Relaxed structures: Rh(001) on YAlO3(100) (orthorhombic perovskite structure)

The metal film is strained to fit the substrate, and the learned potential PET-MAD placed it. DFT then relaxed the substrate's upper half and the film's two nearest planes, with the rest of the film rigid.

The substrate's slab alone (24 Al, 72 O and 24 Y atoms), relaxed in r2SCAN+rVV10:
120
Lattice="-7.3621 0 0 0 -15.5054 0 0 0 28.4667" pbc="T T F"
O -7.245 -13.861 5.5
O -3.8 -13.861 5.5
O -7.245 -8.693 5.5
O -3.8 -8.693 5.5
O -7.245 -3.524 5.5
O -3.8 -3.524 5.5
Y -1.841 -13.063 6.146
Y -1.841 -7.895 6.146
Y -1.841 -2.727 6.146
O -5.522 -10.765 6.19
O -5.522 -5.597 6.19
O -5.522 -0.428 6.19
O -1.841 -15.288 6.425
O -1.841 -10.12 6.425
O -1.841 -4.952 6.425
Al -7.26 -15.378 6.499
Al -3.785 -15.378 6.499
Al -7.26 -10.21 6.499
Al -3.785 -10.21 6.499
Al -7.26 -5.041 6.499
Al -3.785 -5.041 6.499
Y -5.522 -12.95 6.552
Y -5.522 -7.782 6.552
Y -5.522 -2.613 6.552
O -3.39 -11.836 7.439
O -0.292 -11.836 7.439
O -3.39 -6.668 7.439
O -0.292 -6.668 7.439
O -3.39 -1.499 7.439
O -0.292 -1.499 7.439
O -7.042 -14.469 8.054
O -4.002 -14.469 8.054
O -7.042 -9.301 8.054
O -4.002 -9.301 8.054
O -7.042 -4.132 8.054
O -4.002 -4.132 8.054
Y -1.841 -10.452 8.748
Y -1.841 -5.284 8.748
Y -1.841 -0.115 8.748
O -5.522 -12.474 8.93
O -5.522 -7.305 8.93
O -5.522 -2.137 8.93
Al -7.33 -12.908 9.038
Al -3.714 -12.908 9.038
Al -7.33 -7.74 9.038
Al -3.714 -7.74 9.038
Al -7.33 -2.571 9.038
Al -3.714 -2.571 9.038
O -1.841 -13.334 9.087
O -1.841 -8.166 9.087
O -1.841 -2.997 9.087
Y -5.522 -15.453 9.427
Y -5.522 -10.284 9.427
Y -5.522 -5.116 9.427
O -3.358 -11.404 10.169
O -0.323 -11.404 10.169
O -3.358 -6.236 10.169
O -0.323 -6.236 10.169
O -3.358 -1.067 10.169
O -0.323 -1.067 10.169
O -7.044 -13.984 10.659
O -4 -13.984 10.659
O -7.044 -8.815 10.659
O -4 -8.815 10.659
O -7.044 -3.647 10.659
O -4 -3.647 10.659
Y -1.841 -12.872 11.377
Y -1.841 -7.703 11.377
Y -1.841 -2.535 11.377
O -5.522 -10.754 11.712
O -5.522 -5.585 11.712
O -5.522 -0.417 11.712
Al -3.65 -15.495 11.772
Al -0.031 -15.495 11.772
Al -3.65 -10.327 11.772
Al -0.031 -10.327 11.772
Al -3.65 -5.158 11.772
Al -0.031 -5.158 11.772
O -1.841 -15.062 11.88
O -1.841 -9.894 11.88
O -1.841 -4.726 11.88
Y -5.522 -13.037 12.069
Y -5.522 -7.869 12.069
Y -5.522 -2.701 12.069
O -3.361 -11.888 12.753
O -0.321 -11.888 12.753
O -3.361 -6.72 12.753
O -0.321 -6.72 12.753
O -3.361 -1.551 12.753
O -0.321 -1.551 12.753
O -7.068 -14.426 13.378
O -3.975 -14.426 13.378
O -7.068 -9.257 13.378
O -3.975 -9.257 13.378
O -7.068 -4.089 13.378
O -3.975 -4.089 13.378
Al -3.577 -12.796 14.31
Al -0.104 -12.796 14.31
Y -1.841 -10.367 14.257
Al -3.577 -7.628 14.31
Al -0.104 -7.628 14.31
Y -1.841 -5.199 14.257
Al -3.577 -2.459 14.31
Al -0.104 -2.459 14.31
Y -1.841 -0.03 14.257
O -5.522 -12.702 14.386
O -5.522 -7.534 14.386
O -5.522 -2.365 14.386
O -1.841 -13.352 14.617
O -1.841 -8.184 14.617
O -1.841 -3.015 14.617
Y -5.522 -10.48 14.677
Y -5.522 -5.312 14.677
Y -5.522 -0.143 14.677
O -3.562 -11.282 15.312
O -0.12 -11.282 15.312
O -3.562 -6.113 15.312
O -0.12 -6.113 15.312
O -3.562 -0.945 15.312
O -0.12 -0.945 15.312

The strained film alone (64 Rh atoms), relaxed in r2SCAN+rVV10:
64
Lattice="-7.3621 0 0 0 -15.5054 0 0 0 28.4667" pbc="T T F"
Rh -7.211 -14.352 17.585
Rh -3.53 -14.352 17.585
Rh -5.37 -12.414 17.585
Rh -1.689 -12.414 17.585
Rh -7.211 -10.476 17.585
Rh -3.53 -10.476 17.585
Rh -5.37 -8.537 17.585
Rh -1.689 -8.537 17.585
Rh -7.211 -6.599 17.585
Rh -3.53 -6.599 17.585
Rh -5.37 -4.661 17.585
Rh -1.689 -4.661 17.585
Rh -7.211 -2.723 17.585
Rh -3.53 -2.723 17.585
Rh -5.37 -0.785 17.585
Rh -1.689 -0.785 17.585
Rh -5.372 -14.353 19.424
Rh -1.691 -14.353 19.424
Rh -7.213 -12.415 19.424
Rh -3.532 -12.415 19.424
Rh -5.372 -10.477 19.424
Rh -1.691 -10.477 19.424
Rh -7.213 -8.539 19.424
Rh -3.532 -8.539 19.424
Rh -5.372 -6.601 19.424
Rh -1.691 -6.601 19.424
Rh -7.213 -4.662 19.424
Rh -3.532 -4.662 19.424
Rh -5.372 -2.724 19.424
Rh -1.691 -2.724 19.424
Rh -7.213 -0.786 19.424
Rh -3.532 -0.786 19.424
Rh -7.212 -14.353 21.33
Rh -3.531 -14.353 21.33
Rh -5.372 -12.415 21.33
Rh -1.691 -12.415 21.33
Rh -7.212 -10.476 21.33
Rh -3.531 -10.476 21.33
Rh -5.372 -8.538 21.33
Rh -1.691 -8.538 21.33
Rh -7.212 -6.6 21.33
Rh -3.531 -6.6 21.33
Rh -5.372 -4.662 21.33
Rh -1.691 -4.662 21.33
Rh -7.212 -2.724 21.33
Rh -3.531 -2.724 21.33
Rh -5.372 -0.785 21.33
Rh -1.691 -0.785 21.33
Rh -5.372 -14.353 23.224
Rh -1.691 -14.353 23.224
Rh -7.212 -12.415 23.224
Rh -3.531 -12.415 23.224
Rh -5.372 -10.476 23.224
Rh -1.691 -10.476 23.224
Rh -7.212 -8.538 23.224
Rh -3.531 -8.538 23.224
Rh -5.372 -6.6 23.224
Rh -1.691 -6.6 23.224
Rh -7.212 -4.662 23.224
Rh -3.531 -4.662 23.224
Rh -5.372 -2.724 23.224
Rh -1.691 -2.724 23.224
Rh -7.212 -0.785 23.224
Rh -3.531 -0.785 23.224
